Relaxed point defects in BeSiAsP (Cc)

Each is one defect in a periodic cell, named by the atoms that it adds and removes. Nearby atoms may have rearranged, and its site needn't be the most stable one. Unless it was free, the lattice is the bulk crystal's, which may come from another functional.

Li in place of one Be atom (As24Be23LiP24Si24, charge -1), relaxed in r2SCAN:
96
Lattice="-11.1066 0 -5.2028 -0.0436 7.39 -10.4119 -0.0436 -7.39 -10.4119" pbc="T T T"
Si -9.242 -0.901 -23.422
As -5.68 0.859 -22.117
P -9.239 0.96 -22.12
Be -11.16 -2.721 -20.815
Si -11.078 0.883 -20.814
Si -3.704 0.874 -20.845
Be -7.503 0.986 -20.824
As -11.153 -4.56 -19.505
P -11.059 -0.974 -19.519
P -3.669 -0.972 -19.529
As -7.479 -0.861 -19.522
As -0.089 -0.927 -19.473
P -7.368 2.726 -19.526
Si -9.176 -4.588 -18.211
Be -9.311 -0.994 -18.214
Be -1.924 -1.003 -18.21
Si -5.513 -0.879 -18.228
Be -5.615 2.704 -18.235
Si -9.208 2.817 -18.213
As -5.621 -2.831 -16.924
P -9.206 -2.727 -16.909
P -1.813 -2.731 -16.905
As -9.309 0.857 -16.914
As -1.923 0.865 -16.925
P -5.503 0.969 -16.921
As -5.629 4.548 -16.937
P -9.21 4.665 -16.914
Si -11.043 -2.802 -15.581
Si -3.668 -2.817 -15.62
Be -7.456 -2.708 -15.619
Si -7.346 0.882 -15.615
Be -11.145 0.986 -15.61
Be -3.753 0.986 -15.621
Si -11.043 4.566 -15.583
Si -3.682 4.575 -15.621
Be -7.458 4.68 -15.624
P -3.657 -4.659 -14.329
As -7.457 -4.555 -14.321
P -7.341 -0.968 -14.314
As -3.755 -0.86 -14.316
As -11.141 -0.832 -14.309
P -11.031 2.703 -14.312
P -3.645 2.725 -14.318
As -7.453 2.837 -14.311
As -0.065 2.843 -14.311
P -7.35 6.417 -14.323
P -11.023 -4.551 -14.215
Be -9.275 -4.663 -12.983
Be -1.917 -4.673 -13.039
Si -5.5 -4.584 -13.018
Be -5.59 -0.989 -13.018
Si -9.182 -0.873 -13.001
Si -1.796 -0.886 -13.009
Be -9.287 2.707 -13.006
Be -1.9 2.713 -13.009
Si -5.487 2.817 -13.014
Be -5.609 6.412 -13.022
P -1.912 -6.418 -11.798
As -9.274 -2.824 -11.692
As -1.888 -2.84 -11.708
P -5.476 -2.73 -11.721
As -5.587 0.859 -11.716
P -9.165 0.975 -11.698
P -1.786 0.969 -11.711
As -9.269 4.548 -11.696
As -1.888 4.557 -11.711
P -5.474 4.674 -11.722
Li -0.059 -6.373 -10.42
Si -7.31 -2.805 -10.406
Be -3.73 -2.716 -10.417
Si -11.012 0.877 -10.397
Si -3.63 0.878 -10.409
Be -7.415 0.988 -10.405
Si -7.307 4.571 -10.408
Be -3.727 4.68 -10.42
As -3.73 -4.558 -9.114
P -11.021 -0.97 -9.094
P -3.613 -0.975 -9.113
As -7.415 -0.859 -9.104
P -7.297 2.732 -9.111
As -3.725 2.836 -9.11
Si -1.77 -4.544 -7.793
Be -9.251 -0.989 -7.816
Be -1.869 -0.978 -7.804
Si -5.454 -0.872 -7.802
Be -5.556 2.707 -7.808
Si -1.767 2.812 -7.802
As -9.179 0.851 -6.551
P -1.787 -2.708 -6.486
As -1.863 0.862 -6.496
P -5.426 0.975 -6.499
Be -0.022 -2.699 -5.202
Si -7.285 0.879 -5.223
Be -3.695 0.981 -5.204
As -3.735 -0.871 -3.914
Si -1.786 -0.877 -2.611

Zn in place of one Si atom (As12Be12P12Si11Zn), relaxed in r2SCAN:
48
Lattice="-3.6731 -7.39 5.207 3.6731 -7.39 -5.207 7.4117 -3.695 5.2038" pbc="T T T"
As 3.664 -8.22 -3.907
Zn 1.957 -4.539 -2.697
Si 5.624 -8.275 -2.624
As 5.523 -10.245 -1.341
P 1.968 -10.102 -1.336
As 1.805 -6.562 -1.234
Si 0.134 -10.249 -0.031
Si 7.462 -10.181 -0.025
Be 3.702 -10.108 -0.029
Si 3.771 -6.535 -0.009
Si 0.117 -2.797 0.001
P 0.193 -12.063 1.247
As 3.71 -11.954 1.292
P 7.514 -12.049 1.278
P 3.803 -8.395 1.314
As -0.013 -8.31 1.308
As 7.335 -8.29 1.298
P 0.12 -4.673 1.288
As 3.692 -4.579 1.311
Be 5.559 -15.778 2.609
Be 1.868 -12.081 2.554
Si 5.671 -11.986 2.577
Be 9.25 -12.035 2.567
Be 5.54 -8.395 2.58
Si 1.952 -8.302 2.589
Be 1.852 -4.708 2.589
Si -1.724 -4.576 2.564
Si 5.65 -4.594 2.599
As 5.56 -13.927 3.91
P 1.956 -13.821 3.894
As 1.849 -10.252 3.91
P 5.665 -10.15 3.904
As -1.823 -6.54 3.884
As 5.567 -6.543 3.905
P 1.977 -6.448 3.894
P -1.701 -10.101 4.001
Be 7.43 -17.493 5.16
Be 3.687 -13.841 5.18
Si 3.815 -10.23 5.198
Be 0.024 -10.101 5.231
Be 7.401 -10.123 5.203
Si 0.132 -6.528 5.196
Be 3.728 -6.422 5.189
P 3.826 -12.09 6.506
P 0.151 -8.35 6.527
As 3.709 -8.266 6.506
Be 5.569 -12.142 7.785
P 1.985 -10.13 9.106

Zn in place of one Si atom (As12Be12P12Si11Zn, charge -1, atomic moments summing to 0.6 μB), relaxed in r2SCAN:
48
Lattice="-3.6731 -7.39 5.207 3.6731 -7.39 -5.207 7.4117 -3.695 5.2038" pbc="T T T"
As 3.663 -8.213 -3.898
Zn 1.96 -4.536 -2.66
Be 1.843 -8.335 -2.602
Si 5.628 -8.255 -2.616
As 5.529 -10.226 -1.334
P 1.965 -10.09 -1.327
As 1.816 -6.547 -1.24
Be 0.027 -13.777 -0.025
Si 0.137 -10.236 -0.006
Si 7.463 -10.165 0
Be 3.705 -10.099 -0.012
Si 3.765 -6.523 0.008
Be 0.003 -6.423 0.016
Si 0.129 -2.776 0.005
P 0.184 -12.053 1.247
P 7.513 -12.038 1.29
As 3.712 -11.94 1.308
P 3.807 -8.377 1.32
As -0.013 -8.286 1.314
As 7.342 -8.262 1.292
P 0.115 -4.652 1.29
As 3.692 -4.56 1.315
Be 5.566 -15.757 2.626
Be 1.856 -12.069 2.57
Si 5.674 -11.966 2.596
Be -1.838 -8.413 2.611
Be 5.55 -8.385 2.589
Si 1.953 -8.281 2.597
Be 1.849 -4.689 2.6
Si -1.721 -4.56 2.587
Si 5.652 -4.578 2.608
P 5.654 -17.508 3.908
As 5.566 -13.907 3.918
P 1.946 -13.806 3.899
As 1.852 -10.228 3.911
P 5.668 -10.127 3.913
As -1.817 -6.527 3.884
As 5.571 -6.528 3.908
P 1.972 -6.431 3.904
P -1.706 -10.077 3.987
Be 3.683 -13.826 5.197
Si 3.816 -10.217 5.207
Be 0.017 -10.079 5.236
Si 0.129 -6.506 5.213
Be 3.731 -6.404 5.203
P 3.827 -12.07 6.511
P 0.157 -8.337 6.531
As 3.719 -8.255 6.509

Zn in place of one Si atom (As24Be24P24Si23Zn, charge -2), relaxed in r2SCAN:
96
Lattice="-11.1066 0 -5.2028 -0.0436 7.39 -10.4119 -0.0436 -7.39 -10.4119" pbc="T T T"
Si -9.24 -0.862 -23.426
As -5.653 0.851 -22.136
P -9.249 0.977 -22.116
Be -11.163 -2.701 -20.816
Si -11.131 0.849 -20.839
Si -3.713 0.939 -20.801
Be -7.489 0.996 -20.84
As -11.158 -4.549 -19.517
P -11.041 -0.974 -19.498
P -3.664 -0.95 -19.529
As -7.462 -0.846 -19.526
As -0.093 -0.838 -19.523
P -7.39 2.722 -19.516
Be -5.619 2.709 -18.256
Si -9.191 -4.569 -18.217
Be -9.294 -0.986 -18.226
Be -1.925 -0.964 -18.191
Si -5.498 -0.868 -18.22
Si -9.242 2.812 -18.233
As -5.601 -2.831 -16.92
P -9.18 -2.707 -16.936
P -1.802 -2.716 -16.922
As -1.936 0.837 -16.912
As -9.309 0.86 -16.917
P -5.495 0.979 -16.917
As -5.597 4.549 -16.912
P -9.204 4.659 -16.922
Be -11.115 -6.373 -15.634
Si -11.002 -2.869 -15.6
Si -3.641 -2.809 -15.609
Be -7.444 -2.711 -15.626
Si -7.343 0.88 -15.624
Be -11.147 0.972 -15.609
Be -3.725 0.959 -15.614
Si -11.044 4.589 -15.605
Si -3.61 4.612 -15.623
Be -7.447 4.679 -15.631
P -10.974 -4.681 -14.353
P -3.628 -4.666 -14.317
As -7.433 -4.548 -14.312
P -7.348 -0.969 -14.32
As -3.765 -0.868 -14.287
P -11.04 2.726 -14.314
P -3.644 2.735 -14.33
As -7.45 2.836 -14.314
As -0.087 2.826 -14.333
P -7.351 6.416 -14.324
Be -9.293 -4.682 -13.046
Be -1.887 -4.677 -13.005
Si -5.479 -4.58 -13.018
Be -5.608 -0.994 -13.017
Si -9.197 -0.889 -13.012
Si -1.789 -0.904 -12.999
Be -9.289 2.709 -13.015
Be -1.907 2.709 -13.019
Si -5.477 2.819 -13.021
Be -5.61 6.416 -13.016
P -1.802 -6.405 -11.69
As -9.309 -2.841 -11.707
As -1.883 -2.846 -11.685
P -5.501 -2.719 -11.729
As -5.587 0.862 -11.715
P -9.18 0.969 -11.712
P -1.789 0.966 -11.712
As -9.284 4.561 -11.716
As -1.897 4.561 -11.712
P -5.484 4.672 -11.715
Si -7.34 -2.827 -10.42
Be -3.766 -2.75 -10.416
Si -11.024 0.877 -10.4
Si -3.629 0.865 -10.4
Be -7.426 0.982 -10.417
Si -7.324 4.582 -10.41
Be -3.734 4.697 -10.408
As -3.772 -4.542 -9.111
P -11.008 -0.955 -9.078
P -3.62 -0.991 -9.112
As -7.421 -0.868 -9.117
As -0.043 -0.881 -9.117
P -7.308 2.724 -9.117
As -3.725 2.838 -9.11
Zn -1.751 -4.55 -7.812
Be -9.249 -0.986 -7.812
Be -1.876 -1.004 -7.783
Si -5.46 -0.892 -7.806
Be -5.561 2.71 -7.81
Si -1.77 2.819 -7.786
P -1.761 -2.668 -6.463
As -9.241 0.848 -6.529
As -1.871 0.855 -6.512
P -5.454 0.969 -6.508
Be -0.056 -2.676 -5.192
Si -7.3 0.886 -5.204
Be -3.705 0.981 -5.2
As -3.733 -0.849 -3.877
Si -1.762 -0.854 -2.584

Ge in place of one P atom (As24Be24GeP23Si24, charge -1), relaxed in r2SCAN:
96
Lattice="-11.1066 0 -5.2028 -0.0436 7.39 -10.4119 -0.0436 -7.39 -10.4119" pbc="T T T"
Si -9.241 -0.863 -23.425
As -5.633 0.867 -22.123
P -9.207 0.96 -22.088
Be -11.17 -2.707 -20.825
Si -11.086 0.884 -20.83
Si -3.675 0.9 -20.816
Be -7.46 0.985 -20.813
As -11.163 -4.547 -19.514
P -11.064 -0.964 -19.526
P -3.667 -0.964 -19.525
As -7.46 -0.851 -19.524
As -0.093 -0.857 -19.534
P -7.381 2.732 -19.521
Si -9.201 -4.563 -18.211
Be -9.303 -0.978 -18.243
Be -1.922 -0.968 -18.219
Si -5.508 -0.88 -18.216
Be -5.639 2.707 -18.228
Si -9.224 2.82 -18.222
As -5.615 -2.838 -16.913
P -9.198 -2.693 -16.944
P -1.809 -2.716 -16.928
As -9.319 0.858 -16.924
As -1.954 0.863 -16.899
P -5.516 0.976 -16.917
As -5.623 4.553 -16.923
P -9.211 4.669 -16.917
Be -11.148 -6.471 -15.68
Si -11.033 -2.822 -15.618
Si -3.65 -2.817 -15.619
Be -7.465 -2.71 -15.624
Si -7.362 0.877 -15.616
Be -3.774 0.978 -15.608
Si -11.051 4.57 -15.598
Si -3.669 4.586 -15.61
Be -7.459 4.687 -15.622
Ge -10.958 -4.752 -14.309
P -3.621 -4.663 -14.313
As -7.435 -4.547 -14.301
P -7.35 -0.974 -14.315
As -3.774 -0.861 -14.316
P -11.039 2.712 -14.318
P -3.66 2.725 -14.315
As -7.465 2.84 -14.315
As -0.08 2.842 -14.318
P -7.351 6.425 -14.316
Be -9.217 -4.691 -12.955
Be -1.886 -4.669 -13.006
Si -5.47 -4.572 -13.024
Be -5.602 -0.989 -13.015
Si -9.207 -0.885 -13.026
Si -1.811 -0.881 -13.023
Be -9.297 2.703 -13.011
Be -1.912 2.711 -13.015
Si -5.501 2.818 -13.015
Be -5.607 6.416 -13.012
P -1.794 -6.427 -11.728
As -9.289 -2.833 -11.704
As -1.891 -2.816 -11.719
P -5.48 -2.721 -11.715
As -5.597 0.859 -11.712
P -9.18 0.964 -11.71
P -1.799 0.973 -11.716
As -9.292 4.558 -11.718
As -1.904 4.553 -11.709
P -5.491 4.672 -11.716
Si -7.329 -2.806 -10.416
Be -3.731 -2.718 -10.415
Si -11.023 0.885 -10.406
Si -3.637 0.88 -10.406
Be -7.432 0.988 -10.411
Be -0.048 0.988 -10.417
Si -7.332 4.58 -10.412
Be -3.742 4.687 -10.414
As -3.763 -4.547 -9.09
P -11.026 -0.97 -9.109
P -3.625 -0.975 -9.11
As -7.422 -0.859 -9.112
As -0.049 -0.84 -9.131
P -7.318 2.729 -9.112
As -3.734 2.842 -9.107
Si -1.78 -4.571 -7.804
Be -9.262 -0.992 -7.827
Be -1.871 -0.993 -7.814
Si -5.47 -0.873 -7.805
Be -5.571 2.711 -7.81
Si -1.772 2.812 -7.805
P -1.801 -2.723 -6.495
As -9.252 0.843 -6.535
As -1.878 0.852 -6.505
P -5.46 0.978 -6.499
Be -0.037 -2.706 -5.217
Si -7.314 0.89 -5.204
Be -3.711 0.991 -5.203
As -3.738 -0.854 -3.901
Si -1.775 -0.879 -2.607

Ge in place of one P atom (As24Be24GeP23Si24, charge +1, atomic moments summing to 1.1 μB), relaxed in r2SCAN:
96
Lattice="-11.1066 0 -5.2028 -0.0436 7.39 -10.4119 -0.0436 -7.39 -10.4119" pbc="T T T"
Si -9.229 -0.895 -23.422
P -9.23 0.934 -22.094
As -5.63 0.867 -22.126
Si -11.086 0.877 -20.798
Si -3.679 0.882 -20.801
Be -7.452 0.991 -20.813
P -11.065 -0.973 -19.517
P -3.667 -0.977 -19.518
As -0.091 -0.882 -19.508
As -7.465 -0.85 -19.53
P -7.376 2.723 -19.514
Si -9.208 -4.542 -18.231
Be -9.296 -0.955 -18.25
Be -1.933 -0.99 -18.208
Si -5.511 -0.874 -18.217
Be -5.634 2.71 -18.204
Si -9.219 2.817 -18.201
P -9.17 -2.675 -16.96
As -5.613 -2.836 -16.924
P -1.815 -2.728 -16.916
As -1.955 0.829 -16.874
As -9.315 0.859 -16.914
P -5.516 0.971 -16.911
As -5.62 4.553 -16.905
P -9.208 4.674 -16.904
Be -11.129 -6.579 -15.705
Si -11.006 -2.754 -15.668
Si -3.656 -2.813 -15.613
Be -7.445 -2.685 -15.631
Be -0.067 -2.705 -15.622
Si -7.359 0.885 -15.607
Be -3.784 0.974 -15.586
Si -11.06 4.557 -15.609
Si -3.672 4.571 -15.591
Be -7.46 4.676 -15.611
Ge -10.981 -4.693 -14.322
P -3.632 -4.665 -14.315
As -7.433 -4.536 -14.327
As -0.066 -4.548 -14.318
P -7.346 -0.97 -14.309
As -3.776 -0.868 -14.3
P -11.044 2.717 -14.31
P -3.657 2.718 -14.299
As -7.456 2.836 -14.303
As -0.071 2.837 -14.303
P -7.34 6.416 -14.312
Be -1.89 -4.667 -13.01
Si -5.47 -4.567 -13.009
Be -5.603 -0.988 -13.003
Si -9.196 -0.879 -13.017
Si -1.805 -0.874 -13.012
Be -9.296 2.701 -13.014
Be -1.909 2.709 -13.006
Si -5.5 2.812 -12.997
Be -5.6 6.405 -13.007
Be -9.108 -4.714 -12.902
P -1.796 -6.41 -11.711
As -9.305 -2.834 -11.703
As -1.9 -2.824 -11.717
P -5.484 -2.724 -11.699
As -5.6 0.851 -11.703
P -9.181 0.965 -11.708
P -1.796 0.972 -11.708
As -9.295 4.546 -11.713
As -1.909 4.559 -11.708
P -5.489 4.669 -11.708
Si -7.33 -2.816 -10.394
Be -3.727 -2.705 -10.395
Si -11.026 0.882 -10.408
Si -3.638 0.879 -10.406
Be -7.436 0.991 -10.412
Be -0.045 0.997 -10.414
Si -7.335 4.58 -10.414
Be -3.745 4.675 -10.408
As -3.751 -4.547 -9.095
P -11.017 -0.965 -9.102
P -3.628 -0.969 -9.101
As -7.436 -0.846 -9.1
As -0.055 -0.84 -9.108
P -7.318 2.729 -9.113
As -3.74 2.834 -9.103
Be -9.278 -1 -7.81
Be -1.883 -0.998 -7.805
Si -5.473 -0.884 -7.797
Be -5.574 2.709 -7.809
Si -1.78 2.809 -7.803
Si -1.82 -4.605 -7.739
P -1.786 -2.723 -6.481
As -9.234 0.886 -6.518
As -1.881 0.853 -6.502
P -5.457 0.974 -6.504
Be -0.036 -2.716 -5.194
Si -7.292 0.878 -5.193
Be -3.715 0.984 -5.201
As -3.727 -0.853 -3.894
Si -1.762 -0.884 -2.604

Ge in place of one P atom (As24Be24GeP23Si24, atomic moments summing to 0.6 μB), loosely relaxed in r2SCAN:
96
Lattice="-11.1066 0 -5.2028 -0.0436 7.39 -10.4119 -0.0436 -7.39 -10.4119" pbc="T T T"
As -11.186 -0.875 -24.707
Si -9.22 -0.896 -23.411
P -9.204 0.927 -22.078
As -5.621 0.869 -22.115
Be -11.167 -2.707 -20.817
Si -11.085 0.882 -20.816
Si -3.667 0.888 -20.798
Be -7.449 0.978 -20.803
As -11.163 -4.551 -19.511
P -11.068 -0.964 -19.519
P -3.662 -0.97 -19.511
As -7.457 -0.858 -19.516
P -7.383 2.726 -19.517
Si -9.2 -4.551 -18.216
Be -9.302 -0.966 -18.243
Be -1.923 -0.974 -18.206
Si -5.505 -0.879 -18.206
Be -5.642 2.712 -18.214
Si -9.224 2.824 -18.213
As -5.608 -2.839 -16.912
P -9.184 -2.681 -16.946
P -1.808 -2.717 -16.912
As -9.318 0.865 -16.921
As -1.956 0.859 -16.891
P -5.52 0.976 -16.91
As -5.629 4.557 -16.904
P -9.206 4.673 -16.907
Be -11.091 -6.547 -15.682
Si -11.033 -2.765 -15.649
Si -3.65 -2.809 -15.606
Be -7.453 -2.696 -15.625
Si -7.363 0.885 -15.61
Be -3.779 0.985 -15.601
Si -11.049 4.566 -15.601
Si -3.677 4.589 -15.592
Be -7.46 4.679 -15.608
Ge -10.975 -4.669 -14.277
P -3.617 -4.665 -14.31
As -7.418 -4.551 -14.324
P -7.35 -0.968 -14.311
As -3.777 -0.853 -14.305
P -11.037 2.721 -14.309
P -3.659 2.73 -14.304
As -7.456 2.836 -14.302
As -0.077 2.841 -14.314
P -7.333 6.415 -14.303
Be -1.88 -4.664 -13.002
Si -5.462 -4.576 -13.016
Be -5.606 -0.99 -13.008
Si -9.205 -0.884 -13.021
Si -1.811 -0.865 -13.016
Be -9.291 2.697 -13.009
Be -1.91 2.719 -13.012
Si -5.497 2.816 -12.997
Be -5.592 6.41 -12.995
Be -9.131 -4.759 -12.946
P -1.772 -6.4 -11.691
As -9.314 -2.852 -11.725
As -1.904 -2.809 -11.718
P -5.491 -2.728 -11.711
As -5.598 0.855 -11.706
P -9.179 0.959 -11.706
P -1.793 0.984 -11.713
As -9.286 4.54 -11.704
As -1.901 4.563 -11.702
P -5.485 4.669 -11.699
Si -7.337 -2.823 -10.414
Be -3.738 -2.71 -10.406
Si -11.022 0.883 -10.403
Si -3.635 0.883 -10.41
Be -7.433 0.985 -10.409
Be -0.045 1.003 -10.415
Si -7.328 4.573 -10.4
Be -3.736 4.683 -10.402
As -3.775 -4.546 -9.091
P -11.015 -0.967 -9.102
P -3.628 -0.968 -9.109
As -7.433 -0.861 -9.112
As -0.059 -0.821 -9.119
P -7.311 2.722 -9.103
As -3.733 2.836 -9.102
Si -1.821 -4.562 -7.769
Be -9.263 -0.997 -7.818
Be -1.884 -0.985 -7.807
Si -5.471 -0.888 -7.804
Be -5.565 2.707 -7.802
Si -1.773 2.818 -7.798
P -1.803 -2.707 -6.478
As -9.225 0.864 -6.525
As -1.876 0.861 -6.5
P -5.451 0.965 -6.503
Be -0.04 -2.71 -5.207
Si -7.287 0.871 -5.196
Be -3.707 0.985 -5.198
As -3.721 -0.846 -3.879
Si -1.751 -0.871 -2.588

C in place of one P atom (As12Be12CP11Si12, charge +1), loosely relaxed in r2SCAN:
48
Lattice="-3.6731 -7.39 5.207 3.6731 -7.39 -5.207 7.4117 -3.695 5.2038" pbc="T T T"
As 3.646 -8.204 -3.87
Si 5.626 -8.298 -2.615
Be 1.818 -8.43 -2.537
Si 2.201 -4.585 -2.497
As 5.528 -10.217 -1.275
As 1.88 -6.548 -1.273
P 1.82 -10.176 -1.196
Si 7.576 -10.257 -0.1
Be 3.639 -10.11 -0.003
Be 0.025 -6.421 0.036
Si 0.132 -2.806 0.044
Si 3.801 -6.524 0.052
As 8.121 -8.218 0.97
P 7.555 -12.04 1.258
As 3.702 -11.936 1.276
P 3.8 -8.389 1.309
As -0.032 -8.32 1.324
P 0.112 -4.667 1.339
As 3.694 -4.575 1.325
Si 5.703 -11.907 2.514
Si 5.701 -4.597 2.529
Be 5.556 -15.759 2.563
Si 1.93 -8.298 2.604
Be 1.858 -4.695 2.641
Si -1.747 -4.573 2.644
Be -1.841 -8.338 2.687
Be 5.305 -8.351 2.809
Be 2.255 -12.114 2.908
As 5.544 -13.843 3.762
As 1.872 -10.224 3.95
P -1.683 -10.104 3.948
P 5.712 -10.12 3.897
P 1.944 -6.453 3.909
As 5.612 -6.492 3.894
P 1.983 -13.902 3.971
As -1.932 -6.478 4.008
Be 3.801 -13.725 5.132
Si 3.864 -10.192 5.228
Si 0.089 -6.526 5.214
Be 3.724 -6.41 5.184
Be 7.224 -17.228 5.35
Si 7.287 -14.069 5.291
Be 0.03 -10.109 5.255
C 6.66 -15.652 6.179
P 3.891 -12.062 6.482
P 0.13 -8.362 6.512
As 3.736 -8.235 6.5
P 2.026 -10.157 9.003

C in place of one P atom (As12Be12CP11Si12, atomic moments summing to 0.5 μB), loosely relaxed in r2SCAN:
48
Lattice="-3.6731 -7.39 5.207 3.6731 -7.39 -5.207 7.4117 -3.695 5.2038" pbc="T T T"
As 3.625 -8.4 -4.006
Si 5.558 -8.266 -2.753
Si 2.257 -4.805 -2.552
P 1.975 -10.113 -1.336
As 5.579 -10.12 -1.324
As 1.695 -6.609 -1.201
Be 3.734 -10.047 -0.064
Si 0.118 -2.939 -0.072
Si 0.138 -10.185 -0.035
Si 7.539 -10.154 -0.019
Si 3.699 -6.478 -0.024
Be 0.09 -13.665 0.39
As 3.706 -11.881 1.231
P 3.885 -8.33 1.246
P 7.491 -12.016 1.27
As -0.002 -8.279 1.35
P 0.113 -4.719 1.314
As 3.735 -4.509 1.308
As 7.602 -8.277 1.368
C 0.258 -12.708 1.978
Be 1.76 -11.795 2.331
Be 5.551 -15.765 2.62
Be 9.229 -12.08 2.59
Si 5.639 -11.901 2.566
Be 5.628 -8.339 2.57
Si 2.017 -8.201 2.574
Si -1.738 -4.591 2.611
Be 1.883 -4.623 2.598
Si 5.692 -4.526 2.649
Be -1.817 -8.388 2.695
P 1.294 -13.633 3.3
As 5.574 -13.871 3.844
P -1.673 -10.228 3.868
As 1.861 -10.149 3.857
P 5.651 -10.081 3.886
As 5.559 -6.527 3.867
P 2.002 -6.363 3.885
P 5.763 -17.454 3.996
As -1.872 -6.499 4.002
Si 3.811 -10.168 5.171
Be 0.037 -10.063 5.197
Be 7.322 -10.141 5.25
Si 0.151 -6.469 5.181
Be 3.735 -6.388 5.198
Be 4.143 -13.768 5.484
P 3.852 -11.979 6.529
P 0.143 -8.315 6.487
As 3.71 -8.236 6.5

C in place of one P atom (As24Be24CP23Si24, charge -1), relaxed in r2SCAN:
96
Lattice="-11.1066 0 -5.2028 -0.0436 7.39 -10.4119 -0.0436 -7.39 -10.4119" pbc="T T T"
Si -9.241 -0.867 -23.416
P -9.26 1.024 -22.179
As -5.642 0.852 -22.126
Be -7.506 0.999 -20.853
Si -11.067 0.869 -20.833
Si -3.676 0.9 -20.824
P -11.055 -0.977 -19.511
P -3.669 -0.963 -19.527
As -7.502 -0.86 -19.513
As -0.082 -0.8 -19.524
P -7.347 2.722 -19.523
As -11.156 2.832 -19.526
Si -9.213 -4.577 -18.194
Be -9.336 -1.025 -18.175
Be -1.913 -0.975 -18.217
Si -5.519 -0.876 -18.228
Be -5.571 2.713 -18.229
Si -9.198 2.813 -18.215
As -1.881 0.914 -16.978
As -5.623 -2.832 -16.92
P -1.816 -2.719 -16.916
As -9.306 0.854 -16.911
P -5.496 0.971 -16.919
As -5.599 4.554 -16.916
P -9.198 4.67 -16.914
P -9.265 -2.772 -16.844
Si -3.662 -2.817 -15.612
Be -7.469 -2.726 -15.618
Be -0.065 -2.714 -15.613
Si -7.343 0.872 -15.613
Be -11.146 0.953 -15.607
Be -3.719 0.996 -15.649
Si -11.043 4.608 -15.604
Si -3.607 4.562 -15.649
Be -7.444 4.683 -15.619
Be -11.132 -6.087 -15.398
Si -11.063 -3.067 -15.426
P -3.682 -4.669 -14.311
C -11.122 -4.577 -14.311
As -7.523 -4.565 -14.31
As -0.072 -4.554 -14.303
P -7.346 -0.978 -14.313
As -11.14 -0.934 -14.332
As -3.732 -0.856 -14.313
P -11.037 2.73 -14.318
P -3.631 2.723 -14.325
As -7.445 2.834 -14.315
P -7.348 6.422 -14.316
Be -9.607 -4.682 -13.236
Be -1.926 -4.678 -13.002
Si -5.545 -4.577 -13.013
Be -5.589 -0.986 -13.026
Si -9.202 -0.884 -13.008
Si -1.778 -0.914 -12.98
Be -9.289 2.713 -13.016
Be -1.883 2.708 -13.018
Si -5.48 2.816 -13.016
Be -5.589 6.402 -13.03
As -9.31 -2.867 -11.757
P -1.762 -6.384 -11.665
As -1.871 -2.869 -11.661
P -5.496 -2.725 -11.713
As -5.588 0.858 -11.713
P -9.183 0.975 -11.712
P -1.784 0.965 -11.711
As -9.288 4.558 -11.71
As -1.889 4.563 -11.715
P -5.483 4.669 -11.714
Si -7.356 -2.827 -10.429
Be -11.122 -2.704 -10.426
Be -3.737 -2.732 -10.419
Si -11.025 0.885 -10.402
Si -3.628 0.873 -10.405
Be -7.434 0.985 -10.413
Si -7.331 4.572 -10.405
Be -3.731 4.686 -10.415
As -3.657 -4.555 -9.089
P -11.011 -0.969 -9.105
P -3.62 -0.982 -9.113
As -7.446 -0.863 -9.108
P -7.328 2.721 -9.103
As -3.733 2.838 -9.11
Si -1.523 -4.579 -7.991
Be -9.283 -0.961 -7.78
Be -1.857 -0.995 -7.811
Si -5.47 -0.885 -7.816
Be -5.574 2.709 -7.811
Si -1.771 2.818 -7.803
P -1.724 -2.763 -6.562
As -1.877 0.858 -6.51
P -5.467 0.966 -6.513
As -9.317 0.885 -6.448
Si -7.316 0.886 -5.21
Be -3.718 0.983 -5.209
As -3.687 -0.868 -3.908
Si -1.732 -0.847 -2.574

Na in place of one Be atom (As12Be11NaP12Si12, charge -1), relaxed in r2SCAN:
48
Lattice="-3.6731 -7.39 5.207 3.6731 -7.39 -5.207 7.4117 -3.695 5.2038" pbc="T T T"
As 3.654 -8.4 -3.777
Be 1.811 -8.424 -2.558
Si 5.632 -8.323 -2.598
Si 1.938 -4.529 -2.565
As 5.482 -10.253 -1.27
P 1.932 -10.144 -1.272
As 1.822 -6.534 -1.339
Si 7.448 -10.255 -0.02
Si 0.107 -10.17 0.042
Be 3.662 -10.118 0.017
Si 3.769 -6.553 -0.036
Be 0.014 -6.387 -0.014
Si 0.116 -2.807 0.034
As 3.677 -4.619 1.247
P 7.521 -12.09 1.295
As 3.7 -11.968 1.303
P 3.809 -8.377 1.294
As 7.412 -8.277 1.285
As 0.01 -8.191 1.266
P 0.139 -4.671 1.258
P 0.165 -11.731 1.575
Be 5.523 -15.742 2.545
Si 5.618 -4.622 2.538
Si 5.667 -11.992 2.59
Be -1.802 -8.391 2.574
Be 5.571 -8.391 2.599
Si 1.966 -8.272 2.597
Be 1.865 -4.702 2.605
Si -1.673 -4.576 2.589
Be 1.935 -12.069 2.691
P 5.361 -2.763 3.658
As -1.67 -6.532 3.783
P 1.969 -13.861 3.908
As 5.564 -13.936 3.91
As 1.909 -10.213 3.94
P -1.745 -10.092 3.931
P 5.678 -10.137 3.891
As 5.585 -6.538 3.897
P 2.027 -6.436 3.908
Na 7.297 -17.335 5.212
Be 3.72 -13.815 5.204
Si 3.852 -10.187 5.231
Be 0.03 -10.119 5.199
Si 0.152 -6.508 5.163
Be 3.761 -6.435 5.199
P 3.837 -12.061 6.494
P 0.12 -8.351 6.463
As 3.756 -8.248 6.528
